Relaxed point defects in BaTi4O6 (P4/mmm)

Each is one defect in a periodic cell, named by the atoms that it adds and removes. Nearby atoms may have rearranged, and its site needn't be the most stable one. Unless it was free, the lattice is the bulk crystal's, which may come from another functional.

One O vacancy (Ba8O47Ti32, net moment 2 μB), relaxed in r2SCAN+U:
87
Lattice="8.1141 8.0365 0 8.1141 -8.0365 0 0 -8.0365 -8.2334" pbc="T T T"
O 6.184 -14.042 -8.182
O 10.039 -14.025 -8.171
O 10.146 -10.007 -8.227
O 6.069 -6.001 -8.207
O 10.147 -6.007 -8.198
Ti 6.076 -10.067 -6.279
Ti 10.141 -10.055 -6.342
Ti 2.238 -6.029 -6.324
Ti 6.121 -6.041 -6.251
Ti 10.093 -6.049 -6.316
Ti 13.99 -6.037 -6.317
Ti 6.11 -2.024 -6.268
O 6.096 -12.085 -6.207
O 10.139 -12.058 -6.209
O 8.151 -10.066 -6.186
O 4.074 -10.04 -6.173
O 12.132 -10.047 -6.181
O 1.998 -7.964 -6.202
O 6.084 -8.041 -6.18
O 10.136 -8.032 -6.177
O 14.241 -7.972 -6.198
O 8.141 -6.037 -6.167
O 12.113 -6.031 -6.158
O 6.102 -4 -6.186
O 10.133 -4.041 -6.168
O 8.103 -1.982 -6.166
Ti 10.141 -2.038 -6.217
O 4.097 -6.016 -6.143
Ti 8.054 -10.076 -4.138
Ti 6.083 -8.051 -4.12
O 8.104 -8.053 -4.128
Ti 10.14 -8.111 -4.099
Ti 12.115 -6.051 -4.059
Ti 8.08 -6.049 -4.088
Ti 2.023 -4.112 -4.143
Ti 14.195 -4.065 -4.133
O 4.09 -4.029 -4.123
Ti 6.104 -4.016 -4.117
O 8.124 -4.029 -4.113
Ti 10.139 -4.05 -4.096
O 12.165 -4.043 -4.12
O 16.203 -4.04 -4.14
Ti 4.123 -2.03 -4.14
Ti 8.165 -2.005 -4.113
Ti 12.126 -2.026 -4.125
O 4.071 -0.004 -4.124
Ti 6.097 0.025 -4.125
O 8.122 0.037 -4.147
O 12.165 0.004 -4.117
Ti 10.143 0.056 -4.138
Ti 4.157 -6.03 -4.034
Ti 8.082 2.017 -3.904
O 6.1 -8.038 -2.06
O 8.142 -6.041 -2.061
O 2.04 -4.007 -2.062
O 14.184 -4.008 -2.056
O 0.037 -2.039 -2.08
O 4.02 -2.024 -2.082
O 8.098 -1.965 -2.073
O 12.193 -1.988 -2.08
O 2.019 -0.047 -2.055
O 6.07 0.025 -2.056
O 10.147 0.036 -2.055
O 4.086 -6.008 -2.016
Ti 6.117 -6.028 -1.991
Ti 10.13 -6.011 -1.973
O 12.125 -6.02 -2.007
O 6.1 -3.993 -2.043
O 10.141 -3.959 -2.04
Ti 6.087 -2.01 -1.998
Ti 10.142 -1.989 -2.021
Ti 14.201 -2.028 -1.989
O 8.1 2.018 -1.978
Ti 10.176 2.007 -1.961
Ti 2.029 -2.032 -1.913
Ti 6.035 2.005 -1.942
Ba 8.112 -3.963 -0.082
Ba 12.176 -0.031 -0.063
Ba 4.056 -3.988 -0.036
Ba 12.199 -3.978 -0.042
O 2.035 -2.016 -0.021
O 6.077 -1.987 -0.006
O 14.201 -1.99 -0.014
Ba 0.004 -0.046 -0.048
Ba 4.075 -0.034 -0.03
Ba 8.086 -0.007 -0.027
Ba 8.095 4.017 -0.003
